Relaxed point defects in Cu4LiBeMg9Al5Te20 (P1)

Each is one defect in a periodic cell, named by the atoms that it adds and removes. Nearby atoms may have rearranged, and its site needn't be the most stable one. Unless it was free, the lattice is the bulk crystal's, which may come from another functional.

Mg in place of one Cu atom (Al10Be2Cu7Li2Mg19Te40, charge +1), relaxed in r2SCAN+rVV10:
80
Lattice="-0.0036 0.0023 -12.2906 -13.9016 0.0103 -0.0028 -0.0103 13.9193 -0.0039" pbc="T T T"
Mg -1.361 4.154 -12.273
Cu -11.046 5.562 -12.256
Cu -2.884 8.376 -12.258
Mg -12.583 9.781 -12.275
Te -8.972 6.393 -10.956
Te -4.948 7.528 -10.956
Te -11.929 0.742 -10.806
Te -7.471 2.029 -10.799
Te -3.585 3.493 -10.77
Te -13.019 4.763 -10.763
Te -0.909 9.154 -10.754
Te -1.967 13.207 -10.798
Te -10.405 10.414 -10.696
Te -6.381 11.93 -10.742
Mg -8.325 4.213 -9.311
Al -4.257 5.569 -9.324
Mg -0.051 6.934 -9.327
Al -9.634 8.348 -9.313
Mg -5.566 9.707 -9.304
Al -6.927 0.035 -9.183
Al -12.496 2.719 -9.184
Al -1.461 11.2 -9.208
Mg -11.12 12.607 -9.153
Mg -2.761 1.377 -9.143
Te -2.214 6.17 -7.795
Te -11.703 7.662 -7.798
Te -10.44 3.356 -7.697
Te -6.224 5.01 -7.685
Te -7.679 8.906 -7.667
Te -3.471 10.578 -7.664
Te -4.922 0.574 -7.588
Te -13.38 11.976 -7.577
Te -8.965 13.397 -7.602
Te -0.541 1.987 -7.549
Li -1.441 4.146 -6.189
Cu -6.935 6.951 -6.154
Mg -2.831 8.327 -6.205
Mg -12.48 9.759 -6.184
Mg -8.224 11.162 -6.174
Be -0.019 0.035 -6.135
Cu -9.817 1.42 -6.114
Mg -5.626 2.81 -6.122
Mg -11.09 5.515 -6.11
Cu -4.105 12.538 -6.108
Te -11.893 0.593 -4.814
Te -2.046 13.38 -4.792
Te -7.854 2.19 -4.605
Te -3.449 3.462 -4.554
Te -13.326 4.974 -4.601
Te -8.884 6.225 -4.631
Te -4.989 7.673 -4.63
Te -0.657 8.951 -4.564
Te -6.052 11.75 -4.579
Te -10.404 10.495 -4.542
Mg -6.943 0.032 -3.115
Al -2.76 1.401 -3.115
Mg -12.52 2.756 -3.128
Mg -1.435 11.236 -3.12
Al -11.206 12.6 -3.14
Al -8.338 4.226 -3.011
Mg -4.216 5.589 -2.953
Al -13.893 6.936 -2.985
Mg -9.671 8.275 -2.954
Al -5.545 9.674 -3.035
Te -4.8 0.86 -1.551
Te -9.162 13.16 -1.629
Te -0.745 1.949 -1.53
Te -10.405 3.613 -1.528
Te -3.517 10.337 -1.516
Te -13.18 11.983 -1.542
Te -2.03 6.412 -1.431
Te -11.876 7.532 -1.436
Te -7.473 8.926 -1.388
Te -6.387 4.894 -1.346
Li -8.382 11.104 -0.051
Cu -13.893 0.018 -0.016
Mg -9.7 1.414 -0.012
Cu -5.534 2.835 -0.035
Be -6.939 6.925 -0.027
Mg -4.198 12.567 -0.01

Be in place of one Te atom (Al10Be3Cu8Li2Mg18Te39, charge +2), relaxed in r2SCAN+rVV10:
80
Lattice="-0.0036 0.0023 -12.2906 -13.9016 0.0103 -0.0028 -0.0103 13.9193 -0.0039" pbc="T T T"
Mg -9.646 1.378 -12.291
Cu -11.057 5.544 -12.235
Cu -5.421 2.934 -12.148
Cu -2.926 8.374 -12.004
Te -8.998 6.395 -10.908
Te -5.073 7.587 -10.87
Te -6.451 12.011 -10.856
Te -11.876 0.667 -10.8
Te -7.432 2.073 -10.757
Te -13.021 4.66 -10.759
Te -1.944 13.196 -10.786
Te -3.499 3.748 -10.552
Te -0.893 9.084 -10.571
Te -10.482 10.358 -10.65
Mg -13.411 6.972 -9.439
Be -3.07 8.271 -9.419
Mg -5.844 9.837 -9.359
Al -6.945 0.04 -9.178
Mg -2.73 1.433 -9.177
Al -12.395 2.64 -9.165
Mg -8.199 4.268 -9.246
Al -9.678 8.332 -9.211
Al -1.363 11.301 -9.112
Mg -11.145 12.554 -9.07
Al -3.974 5.923 -9.017
Te -3.495 10.348 -7.852
Te -10.367 3.365 -7.682
Te -4.869 0.502 -7.637
Te -0.483 1.91 -7.579
Te -6.058 5.052 -7.613
Te -11.67 7.791 -7.558
Te -7.706 8.893 -7.584
Te -8.946 13.366 -7.575
Te -13.335 11.85 -7.437
Mg -2.853 7.981 -6.479
Cu -9.8 1.403 -6.096
Mg -5.591 2.743 -6.128
Li -1.356 3.947 -6.102
Mg -11.084 5.498 -6.082
Cu -6.944 6.907 -6.095
Cu -12.56 9.773 -6.102
Mg -8.327 11.131 -6.065
Be -13.9 13.892 -6.129
Cu -4.155 12.563 -6.033
Te -11.882 0.573 -4.796
Te -0.691 8.817 -4.821
Te -2.034 13.308 -4.786
Te -4.928 7.619 -4.666
Te -7.811 2.142 -4.587
Te -13.333 4.943 -4.581
Te -8.878 6.18 -4.587
Te -10.579 10.433 -4.597
Te -3.434 3.432 -4.537
Te -6.05 11.69 -4.548
Mg -1.414 11.046 -3.24
Al -11.213 12.534 -3.161
Al -2.73 1.352 -3.096
Mg -12.492 2.725 -3.106
Mg -6.888 0.009 -3.048
Al -8.31 4.179 -2.991
Al -0.062 6.958 -3.045
Mg -9.726 8.294 -3.015
Al -5.456 9.617 -3.032
Mg -4.196 5.574 -2.924
Te -13.241 11.94 -1.58
Te -9.167 13.118 -1.648
Te -4.757 0.939 -1.465
Te -0.725 1.926 -1.502
Te -10.377 3.588 -1.496
Te -11.917 7.482 -1.467
Te -7.477 8.919 -1.454
Te -3.456 10.284 -1.462
Te -2.048 6.464 -1.372
Te -6.364 4.884 -1.305
Be -7.108 6.906 -0.145
Mg -12.54 9.756 -0.088
Li -8.487 11.045 -0.068
Mg -1.396 4.148 -0.002
Mg -4.167 12.565 -0.032
Cu -13.87 13.898 -0.011

Be in place of one Te atom (Al10Be3Cu8Li2Mg18Te39, charge +4), relaxed in r2SCAN+rVV10:
80
Lattice="-0.0036 0.0023 -12.2906 -13.9016 0.0103 -0.0028 -0.0103 13.9193 -0.0039" pbc="T T T"
Li -8.579 11.091 -12.29
Cu -13.847 0.133 -12.244
Cu -5.507 2.845 -12.224
Cu -2.752 8.427 -12.157
Cu -11.157 5.477 -12.097
Te -6.466 11.968 -10.86
Te -11.848 0.669 -10.754
Te -9.038 6.342 -10.813
Te -4.854 7.538 -10.848
Te -1.921 13.188 -10.841
Te -7.446 1.996 -10.745
Te -3.456 3.399 -10.728
Te -13.145 4.614 -10.645
Te -0.727 9.078 -10.617
Te -10.522 10.262 -10.615
Mg -12.459 7.202 -10.255
Be -3.002 8.791 -9.855
Al -4.69 5.26 -9.561
Mg -5.886 9.787 -9.381
Mg -8.375 4.099 -9.228
Al -1.197 11.328 -9.205
Al -6.961 13.89 -9.155
Mg -2.711 1.236 -9.053
Al -12.425 2.603 -9.111
Al -9.639 8.326 -9.083
Mg -11.128 12.522 -9.079
Te -3.42 10.36 -8.052
Te -11.746 7.755 -7.651
Te -4.893 0.391 -7.564
Te -10.445 3.332 -7.593
Te -6.225 4.949 -7.568
Te -8.958 13.334 -7.563
Te -0.516 1.919 -7.513
Te -7.645 8.891 -7.54
Te -13.294 11.874 -7.429
Li -1.347 4.11 -6.171
Cu -12.474 9.778 -6.194
Cu -9.803 1.355 -6.083
Mg -5.598 2.632 -6.08
Mg -11.11 5.552 -6.1
Cu -6.971 6.916 -6.065
Be -13.892 13.896 -6.114
Mg -8.334 11.126 -6.045
Cu -4.103 12.429 -5.977
Mg -3.085 9.317 -5.489
Te -11.882 0.573 -4.79
Te -2.009 13.254 -4.764
Te -7.843 2.124 -4.574
Te -3.419 3.429 -4.592
Te -13.324 4.997 -4.559
Te -8.895 6.175 -4.561
Te -4.98 7.599 -4.585
Te -0.514 9.008 -4.632
Te -10.561 10.4 -4.583
Te -6.032 11.588 -4.535
Al -11.163 12.546 -3.191
Al -2.741 1.355 -3.136
Mg -12.477 2.752 -3.126
Mg -6.888 13.894 -3.103
Al -8.363 4.147 -2.98
Al -0.052 6.972 -3.008
Mg -9.746 8.279 -2.974
Mg -1.286 11.174 -3.031
Mg -4.191 5.507 -2.924
Al -5.575 9.539 -2.923
Te -9.12 13.098 -1.673
Te -0.729 1.944 -1.565
Te -4.773 0.901 -1.532
Te -3.499 10.306 -1.469
Te -13.132 12.114 -1.5
Te -10.406 3.597 -1.442
Te -2.057 6.456 -1.403
Te -11.925 7.454 -1.36
Te -6.397 4.863 -1.308
Te -7.573 8.929 -1.317
Be -7.359 6.807 -0.252
Mg -12.521 9.857 -0.203
Mg -1.318 4.165 -0.082
Mg -9.653 1.337 -0.02
Mg -4.196 12.582 -0.022

Be in place of one Te atom (Al10Be3Cu8Li2Mg18Te39, charge -2), loosely relaxed in r2SCAN+rVV10:
80
Lattice="-0.0036 0.0023 -12.2906 -13.9016 0.0103 -0.0028 -0.0103 13.9193 -0.0039" pbc="T T T"
Mg -9.728 1.399 -12.289
Be -6.941 6.973 -12.267
Mg -4.229 12.558 -12.268
Mg -1.227 4.181 -12.208
Cu -11.038 5.583 -12.187
Mg -12.572 9.721 -12.218
Te -12.027 0.673 -10.964
Te -7.471 2.181 -10.87
Te -8.942 6.429 -10.89
Te -4.918 7.598 -10.937
Te -3.522 3.532 -10.761
Te -1.994 13.163 -10.775
Te -0.89 9.07 -10.696
Te -6.455 12.015 -10.704
Te -12.925 4.692 -10.632
Te -10.44 10.423 -10.594
Al -4.216 5.613 -9.298
Mg -5.617 9.766 -9.269
Al -7.037 0.214 -9.223
Mg -13.749 6.914 -9.196
Al -9.711 8.325 -9.193
Al -1.39 11.166 -9.17
Mg -11.238 12.692 -9.156
Mg -2.758 1.373 -9.114
Mg -8.665 4.179 -9.08
Al -12.117 2.557 -9.028
Be -10.212 2.69 -7.794
Te -6.257 5.124 -7.752
Te -2.151 6.157 -7.774
Te -3.473 10.591 -7.667
Te -9.191 0.063 -7.64
Te -5.002 0.639 -7.6
Te -0.515 1.869 -7.598
Te -11.575 7.5 -7.564
Te -7.739 9.114 -7.601
Te -13.33 11.787 -7.496
Mg -10.611 4.647 -6.311
Cu -12.429 9.62 -6.267
Mg -5.711 2.923 -6.158
Li -1.319 4.055 -6.185
Cu -6.939 7.067 -6.173
Mg -2.739 8.343 -6.202
Mg -8.447 11.506 -6.232
Be -0.066 13.854 -6.181
Cu -4.177 12.567 -6.136
Cu -10.183 2.065 -5.739
Te -2.098 13.335 -4.792
Te -11.984 0.487 -4.733
Te -13.132 4.988 -4.716
Te -8.87 6.205 -4.664
Te -0.507 8.95 -4.681
Te -10.525 10.479 -4.685
Te -3.459 3.467 -4.599
Te -4.951 7.722 -4.649
Te -6.155 11.8 -4.621
Te -7.831 2.22 -4.493
Mg -12.458 2.791 -3.203
Mg -1.429 11.124 -3.203
Al -2.747 1.409 -3.148
Al -13.814 6.927 -3.104
Mg -9.707 8.311 -3.088
Al -5.597 9.707 -3.068
Al -11.275 12.471 -3.137
Mg -6.948 0.044 -3.037
Al -8.291 4.302 -2.963
Mg -4.159 5.622 -2.975
Te -0.729 1.988 -1.579
Te -9.21 13.116 -1.64
Te -4.755 0.872 -1.526
Te -10.377 3.643 -1.506
Te -1.941 6.4 -1.473
Te -11.839 7.529 -1.463
Te -3.549 10.346 -1.545
Te -13.255 11.861 -1.53
Te -7.519 8.935 -1.426
Te -6.319 4.971 -1.324
Cu -0.12 13.874 -0.129
Cu -5.467 2.881 -0.04
Cu -2.838 8.366 -0.01
Li -8.446 11.087 -0.011

Be in place of one Te atom (Al10Be3Cu8Li2Mg18Te39, charge -4), relaxed in r2SCAN+rVV10:
80
Lattice="-0.0036 0.0023 -12.2906 -13.9016 0.0103 -0.0028 -0.0103 13.9193 -0.0039" pbc="T T T"
Mg -9.801 1.336 -12.27
Mg -1.336 4.171 -12.28
Mg -12.604 9.831 -12.262
Li -8.573 11.104 -12.258
Cu -13.801 0.069 -12.202
Cu -5.637 2.935 -12.176
Te -4.951 7.506 -10.983
Te -8.991 6.47 -10.93
Te -1.971 13.111 -10.854
Te -12.985 4.844 -10.777
Te -0.913 9.113 -10.788
Te -6.474 11.932 -10.765
Te -7.594 2.066 -10.728
Te -3.568 3.51 -10.718
Te -11.849 0.585 -10.603
Te -10.577 10.561 -10.494
Mg -5.699 9.666 -9.358
Al -12.437 2.74 -9.276
Mg -8.339 4.293 -9.259
Al -4.21 5.598 -9.278
Mg -13.896 7.024 -9.266
Al -7.018 0.018 -9.154
Mg -2.663 1.262 -9.203
Al -9.797 8.411 -9.246
Al -1.107 11.233 -8.998
Mg -11.817 12.337 -8.36
Te -3.531 10.383 -7.925
Te -4.919 0.53 -7.654
Te -0.466 2.079 -7.65
Te -10.428 3.402 -7.67
Te -2.185 6.182 -7.725
Te -6.182 4.998 -7.636
Te -11.776 7.819 -7.638
Te -7.746 8.909 -7.646
Te -9.048 13.349 -7.606
Be -13.788 11.834 -7.175
Be -13.424 13.908 -6.722
Cu -12.597 10.139 -6.55
Cu -4.012 12.368 -6.385
Mg -2.692 8.47 -6.158
Cu -9.723 1.426 -6.11
Mg -5.459 2.765 -6.086
Li -1.479 4.077 -6.095
Mg -11.127 5.599 -6.14
Cu -6.915 6.978 -6.12
Mg -8.23 11.197 -6.094
Te -1.523 12.873 -5.702
Te -11.834 0.682 -4.827
Te -10.524 10.485 -4.702
Te -7.76 2.202 -4.606
Te -13.313 5.016 -4.571
Te -8.889 6.23 -4.603
Te -4.906 7.636 -4.619
Te -0.467 9.135 -4.642
Te -5.922 11.769 -4.623
Te -3.33 3.056 -4.413
Mg -1.522 11.642 -3.254
Al -11.218 12.57 -3.254
Mg -6.882 0.015 -3.065
Mg -12.58 2.758 -3.098
Mg -4.127 5.363 -3.076
Al -0.036 7.098 -3.079
Al -8.334 4.21 -3.001
Mg -9.698 8.418 -3.043
Al -5.484 9.672 -3.043
Al -2.676 0.589 -2.909
Te -9.177 13.139 -1.687
Te -3.465 10.35 -1.552
Te -13.177 12.048 -1.579
Te -10.399 3.6 -1.507
Te -2.05 6.381 -1.5
Te -11.861 7.606 -1.484
Te -0.708 1.961 -1.439
Te -6.372 4.928 -1.367
Te -7.476 8.972 -1.407
Te -4.963 0.934 -1.35
Cu -11.031 5.634 -0.02
Be -6.952 6.953 -0.049
Cu -2.861 8.347 -0.018
Mg -4.235 12.579 -0.01

Be in place of one Te atom (Al10Be3Cu8Li2Mg18Te39, charge +1, atomic moments summing to 0.3 μB), loosely relaxed in r2SCAN+rVV10:
80
Lattice="-0.0036 0.0023 -12.2906 -13.9016 0.0103 -0.0028 -0.0103 13.9193 -0.0039" pbc="T T T"
Mg -9.657 1.385 -12.282
Mg -1.304 4.183 -12.256
Cu -13.876 13.901 -12.271
Cu -5.436 2.924 -12.2
Cu -11.112 5.548 -12.174
Cu -2.896 8.374 -11.996
Te -5.117 7.588 -10.98
Te -9.006 6.399 -10.924
Te -11.896 0.737 -10.776
Te -7.425 2.072 -10.763
Te -6.411 11.977 -10.818
Te -1.949 13.164 -10.765
Te -10.466 10.392 -10.669
Te -3.489 3.695 -10.629
Te -13.086 4.863 -10.584
Te -0.849 8.991 -10.533
Be -3.031 8.185 -9.464
Mg -5.829 9.757 -9.336
Al -6.935 0.036 -9.183
Mg -2.701 1.43 -9.169
Al -12.432 2.736 -9.163
Mg -8.189 4.286 -9.246
Al -3.962 5.908 -9.18
Al -9.781 8.313 -9.236
Al -1.387 11.21 -9.131
Mg -11.174 12.576 -9.079
Mg -0.3 6.733 -8.747
Te -3.453 10.166 -7.829
Te -10.366 3.39 -7.674
Te -5.994 5.061 -7.658
Te -4.86 0.507 -7.635
Te -11.803 7.771 -7.643
Te -7.772 8.856 -7.612
Te -8.948 13.374 -7.587
Te -0.493 1.981 -7.538
Te -13.362 11.853 -7.453
Mg -2.558 7.763 -6.491
Li -1.379 4.217 -6.254
Cu -9.792 1.418 -6.104
Mg -5.562 2.77 -6.125
Mg -11.095 5.573 -6.112
Cu -6.896 6.907 -6.12
Cu -12.534 9.754 -6.134
Mg -8.314 11.118 -6.105
Be -13.899 13.913 -6.142
Cu -4.148 12.597 -6.001
Te -11.872 0.572 -4.795
Te -2.016 13.325 -4.772
Te -4.833 7.614 -4.741
Te -0.624 8.889 -4.72
Te -7.801 2.156 -4.591
Te -3.375 3.458 -4.572
Te -13.319 4.95 -4.576
Te -8.853 6.18 -4.619
Te -10.566 10.458 -4.626
Te -6.044 11.67 -4.571
Mg -1.387 11.091 -3.185
Al -11.204 12.529 -3.153
Al -2.704 1.39 -3.105
Mg -12.492 2.733 -3.113
Mg -9.731 8.301 -3.066
Al -5.412 9.582 -3.079
Mg -6.894 13.918 -3.084
Al -8.342 4.188 -2.989
Al -0.025 6.97 -3.029
Mg -4.184 5.581 -2.947
Te -9.15 13.13 -1.644
Te -4.75 0.931 -1.503
Te -0.706 1.933 -1.485
Te -10.408 3.602 -1.467
Te -11.874 7.473 -1.467
Te -7.477 8.926 -1.531
Te -3.449 10.283 -1.466
Te -13.203 11.935 -1.527
Te -2.029 6.457 -1.38
Te -6.376 4.889 -1.338
Be -7.118 6.93 -0.182
Li -8.439 11.041 -0.074
Mg -12.553 9.698 -0.037
Mg -4.162 12.565 -0.04

Be in place of one Te atom (Al10Be3Cu8Li2Mg18Te39, charge +3, atomic moments summing to 0.4 μB), loosely relaxed in r2SCAN+rVV10:
80
Lattice="-0.0036 0.0023 -12.2906 -13.9016 0.0103 -0.0028 -0.0103 13.9193 -0.0039" pbc="T T T"
Li -8.577 11.082 -12.294
Cu -13.843 0.128 -12.238
Cu -2.835 8.455 -12.167
Cu -11.095 5.515 -12.08
Cu -5.402 3.013 -12.022
Te -4.916 7.482 -10.873
Te -6.472 12.001 -10.872
Te -11.837 0.682 -10.753
Te -8.978 6.359 -10.798
Te -1.905 13.134 -10.842
Te -7.44 2.064 -10.682
Te -13.111 4.621 -10.677
Te -3.26 3.443 -10.578
Te -0.77 9.007 -10.598
Te -10.536 10.242 -10.622
Mg -12.417 7.212 -10.251
Al -5.383 4.852 -10.131
Be -3.122 8.809 -9.916
Mg -5.868 9.762 -9.472
Al -1.215 11.261 -9.202
Mg -2.725 1.185 -9.072
Al -12.452 2.614 -9.112
Mg -8.376 4.167 -9.076
Al -9.609 8.318 -9.078
Mg -11.134 12.511 -9.092
Al -6.946 13.906 -9.146
Te -3.446 10.35 -8.035
Te -10.495 3.325 -7.556
Te -6.136 4.93 -7.6
Te -11.716 7.756 -7.635
Te -7.606 8.918 -7.563
Te -8.965 13.344 -7.576
Te -4.895 0.374 -7.539
Te -0.532 1.9 -7.513
Te -13.301 11.859 -7.439
Li -1.401 4.119 -6.215
Cu -12.449 9.788 -6.184
Cu -9.799 1.348 -6.065
Mg -5.633 2.66 -6.11
Mg -11.123 5.555 -6.063
Cu -6.956 6.893 -6.136
Mg -8.317 11.138 -6.061
Be -13.9 13.884 -6.114
Cu -4.089 12.339 -6.021
Mg -3.1 9.38 -5.438
Te -11.884 0.553 -4.784
Te -2.03 13.247 -4.768
Te -3.437 3.405 -4.591
Te -13.362 4.986 -4.562
Te -8.869 6.174 -4.58
Te -4.983 7.606 -4.611
Te -0.503 8.997 -4.642
Te -10.531 10.404 -4.574
Te -7.839 2.11 -4.546
Te -6.038 11.615 -4.524
Al -11.141 12.543 -3.175
Al -2.761 1.353 -3.111
Mg -12.461 2.755 -3.133
Mg -1.253 11.177 -3.055
Al -8.325 4.166 -2.975
Al -0.057 6.971 -2.999
Mg -9.719 8.262 -2.972
Mg -6.853 13.917 -3.047
Mg -4.174 5.516 -2.949
Al -5.587 9.54 -2.941
Te -0.711 1.929 -1.58
Te -9.115 13.125 -1.644
Te -10.386 3.625 -1.451
Te -3.49 10.33 -1.53
Te -13.115 12.103 -1.494
Te -4.772 0.972 -1.448
Te -2.064 6.47 -1.397
Te -11.917 7.466 -1.365
Te -6.357 4.9 -1.294
Te -7.564 8.929 -1.324
Mg -12.591 9.836 -0.164
Mg -1.32 4.156 -0.103
Be -7.08 6.915 -0.075
Mg -9.634 1.385 -0.003
Mg -4.188 12.581 -0.039

Be in place of one Te atom (Al10Be3Cu8Li2Mg18Te39, charge -1, atomic moments summing to 0.4 μB), loosely relaxed in r2SCAN+rVV10:
80
Lattice="-0.0036 0.0023 -12.2906 -13.9016 0.0103 -0.0028 -0.0103 13.9193 -0.0039" pbc="T T T"
Be -6.948 6.97 -12.267
Cu -2.85 8.375 -12.276
Li -8.447 11.076 -12.281
Mg -4.217 12.551 -12.26
Mg -1.292 4.192 -12.235
Cu -11.049 5.603 -12.218
Mg -12.581 9.746 -12.249
Te -12.003 0.637 -10.98
Te -7.484 2.131 -10.87
Te -8.969 6.43 -10.889
Te -4.94 7.596 -10.935
Te -3.545 3.524 -10.752
Te -1.985 13.152 -10.767
Te -12.974 4.742 -10.705
Te -0.882 9.085 -10.699
Te -6.449 12.005 -10.7
Te -10.448 10.403 -10.602
Al -4.272 5.6 -9.308
Mg -5.606 9.765 -9.257
Al -7.004 0.183 -9.202
Al -12.188 2.625 -9.204
Mg -8.57 4.166 -9.2
Mg -13.795 6.918 -9.179
Al -9.734 8.32 -9.175
Al -1.379 11.168 -9.153
Mg -2.718 1.376 -9.124
Mg -11.218 12.657 -9.146
Be -10.349 2.713 -7.818
Te -2.22 6.151 -7.783
Te -6.299 5.082 -7.721
Te -3.466 10.59 -7.663
Te -4.96 0.634 -7.604
Te -0.456 1.91 -7.619
Te -11.599 7.482 -7.556
Te -7.734 9.081 -7.614
Te -9.155 13.896 -7.622
Te -13.319 11.8 -7.483
Cu -12.444 9.615 -6.255
Li -1.345 4.064 -6.223
Mg -10.751 4.725 -6.167
Cu -6.966 7.048 -6.16
Mg -2.765 8.337 -6.193
Mg -8.414 11.444 -6.216
Be -13.902 13.91 -6.189
Mg -5.646 2.905 -6.137
Cu -4.143 12.564 -6.131
Cu -9.972 2.15 -5.815
Te -11.891 0.601 -4.771
Te -2.059 13.367 -4.805
Te -13.222 4.937 -4.653
Te -0.525 8.94 -4.687
Te -10.531 10.489 -4.694
Te -3.427 3.479 -4.573
Te -8.88 6.208 -4.633
Te -4.974 7.713 -4.643
Te -6.125 11.786 -4.619
Te -7.748 2.232 -4.46
Mg -1.436 11.131 -3.217
Al -11.239 12.523 -3.187
Al -2.748 1.405 -3.136
Mg -12.513 2.773 -3.103
Al -13.829 6.942 -3.093
Mg -9.715 8.338 -3.08
Al -5.594 9.698 -3.055
Mg -6.924 0.013 -3.033
Mg -4.169 5.63 -2.967
Al -8.285 4.307 -2.943
Te -13.228 11.888 -1.59
Te -9.183 13.086 -1.649
Te -4.755 0.865 -1.511
Te -0.767 1.96 -1.519
Te -10.371 3.638 -1.492
Te -1.96 6.418 -1.472
Te -11.851 7.544 -1.469
Te -3.547 10.344 -1.538
Te -7.524 8.938 -1.413
Te -6.318 4.968 -1.308
Cu -0.111 13.831 -0.118
Mg -9.719 1.366 -0.047
Cu -5.482 2.877 -0.033

Be in place of one Te atom (Al10Be3Cu8Li2Mg18Te39, charge -3, atomic moments summing to 0.4 μB), relaxed in r2SCAN+rVV10:
80
Lattice="-0.0036 0.0023 -12.2906 -13.9016 0.0103 -0.0028 -0.0103 13.9193 -0.0039" pbc="T T T"
Mg -9.792 1.319 -12.265
Mg -12.614 9.85 -12.254
Li -8.565 11.093 -12.261
Cu -13.811 0.042 -12.181
Cu -5.607 2.928 -12.188
Mg -4.192 12.553 -12.232
Te -4.945 7.497 -11.006
Te -8.997 6.475 -10.943
Te -12.972 4.831 -10.802
Te -0.917 9.077 -10.785
Te -6.473 11.928 -10.764
Te -1.916 13.055 -10.752
Te -7.578 2.067 -10.749
Te -3.54 3.51 -10.737
Te -11.851 0.574 -10.593
Te -10.576 10.578 -10.491
Mg -5.731 9.639 -9.388
Al -12.412 2.75 -9.278
Mg -8.322 4.296 -9.276
Al -4.209 5.589 -9.292
Mg -0.007 6.964 -9.276
Al -9.791 8.419 -9.264
Al -7.016 0.025 -9.172
Mg -2.645 1.275 -9.19
Al -1.203 11.087 -8.947
Mg -11.734 12.388 -8.374
Te -3.592 10.334 -7.886
Te -4.922 0.536 -7.67
Te -10.413 3.432 -7.674
Te -2.184 6.149 -7.724
Te -11.803 7.856 -7.668
Te -0.418 2.055 -7.647
Te -6.172 4.989 -7.643
Te -7.755 8.899 -7.646
Te -9.032 13.371 -7.592
Be -13.808 11.854 -7.192
Be -13.397 13.922 -6.599
Cu -12.599 10.113 -6.508
Cu -4.067 12.358 -6.405
Mg -11.133 5.629 -6.152
Cu -9.713 1.459 -6.109
Mg -5.46 2.758 -6.084
Li -1.47 4.045 -6.098
Cu -6.921 6.958 -6.128
Mg -2.732 8.404 -6.143
Mg -8.213 11.201 -6.111
Te -1.561 12.92 -5.766
Te -11.81 0.71 -4.796
Te -0.518 9.204 -4.658
Te -10.543 10.523 -4.737
Te -7.747 2.19 -4.59
Te -13.317 5.034 -4.584
Te -8.896 6.219 -4.612
Te -4.935 7.621 -4.602
Te -5.926 11.768 -4.612
Te -3.322 3.041 -4.403
Mg -1.577 11.75 -3.258
Al -11.221 12.582 -3.232
Mg -12.601 2.787 -3.07
Mg -4.127 5.36 -3.066
Al -13.903 7.146 -3.124
Mg -9.704 8.421 -3.082
Mg -6.864 0.01 -3.037
Al -8.337 4.203 -3
Al -5.485 9.674 -3.033
Al -2.682 0.634 -2.904
Te -9.172 13.124 -1.68
Te -2.018 6.423 -1.55
Te -3.458 10.368 -1.554
Te -13.198 12.045 -1.591
Te -10.4 3.591 -1.498
Te -11.859 7.636 -1.499
Te -0.722 1.942 -1.41
Te -6.373 4.918 -1.367
Te -7.495 8.969 -1.428
Te -4.916 0.896 -1.316
Be -6.958 6.95 -0.065
Mg -1.327 4.201 -0.024
Cu -11.03 5.646 -0.048
Cu -2.864 8.353 -0.039

Al in place of one Te atom (Al11Be2Cu8Li2Mg18Te39, charge +3), relaxed in r2SCAN+rVV10:
80
Lattice="-0.0036 0.0023 -12.2906 -13.9016 0.0103 -0.0028 -0.0103 13.9193 -0.0039" pbc="T T T"
Cu -2.891 8.387 -12.265
Mg -1.338 4.143 -12.192
Cu -11.066 5.525 -12.243
Te -4.961 7.523 -10.96
Te -8.997 6.379 -10.948
Te -11.989 0.58 -10.815
Te -0.924 9.129 -10.752
Te -10.387 10.337 -10.771
Te -6.388 11.97 -10.792
Te -1.984 13.161 -10.757
Te -3.636 3.533 -10.634
Te -12.937 4.673 -10.647
Mg -6.815 4.659 -10.5
Te -7.98 2.067 -10.331
Mg -13.871 6.962 -9.32
Al -9.64 8.332 -9.277
Mg -5.569 9.742 -9.321
Al -12.503 2.553 -9.155
Al -4.151 5.712 -9.171
Mg -11.344 12.333 -9.172
Mg -2.773 1.302 -9.111
Al -1.449 11.143 -9.144
Al -6.895 13.872 -9.137
Al -9.991 1.966 -8.455
Te -6.266 5.101 -7.769
Te -11.741 7.836 -7.777
Te -2.098 6.214 -7.722
Te -7.683 8.998 -7.684
Te -3.505 10.551 -7.654
Te -9.072 13.254 -7.69
Te -4.949 0.568 -7.533
Te -0.539 1.926 -7.517
Te -13.422 11.805 -7.44
Mg -5.606 2.914 -6.225
Li -1.468 4.103 -6.189
Cu -6.912 7.053 -6.204
Cu -12.519 9.728 -6.17
Be -0.074 13.846 -6.153
Cu -9.802 1.177 -6.062
Mg -2.771 8.371 -6.12
Cu -4.095 12.505 -6.098
Mg -8.316 11.051 -5.964
Mg -11.26 6.087 -5.777
Te -11.946 0.566 -4.823
Te -7.897 2.271 -4.767
Te -2.078 13.361 -4.748
Te -13.375 4.924 -4.577
Te -8.829 6.292 -4.618
Te -4.981 7.671 -4.613
Te -0.539 8.942 -4.604
Te -10.59 10.419 -4.594
Te -6.063 11.774 -4.58
Te -3.493 3.474 -4.542
Mg -6.96 0.101 -3.211
Al -11.208 12.531 -3.177
Al -2.795 1.411 -3.107
Mg -12.569 2.716 -3.115
Al -8.475 4.215 -3.062
Mg -1.388 11.16 -3.149
Al -0.04 6.938 -2.984
Al -5.525 9.696 -3.038
Mg -4.185 5.614 -2.923
Mg -9.706 8.352 -2.911
Te -9.131 13.161 -1.721
Te -4.878 0.929 -1.527
Te -0.791 1.947 -1.489
Te -10.458 3.572 -1.516
Te -3.501 10.348 -1.522
Te -13.162 11.959 -1.543
Te -6.504 4.959 -1.372
Te -2.028 6.384 -1.366
Te -11.896 7.465 -1.432
Te -7.473 9.016 -1.395
Cu -5.297 3.09 -0.189
Mg -9.801 1.319 -0.084
Li -8.411 11.167 -0.073
Cu -0.11 13.85 -0.067
Be -7.05 7.054 -0.036
Mg -12.606 9.721 -0.006
Mg -4.177 12.589 -0.042
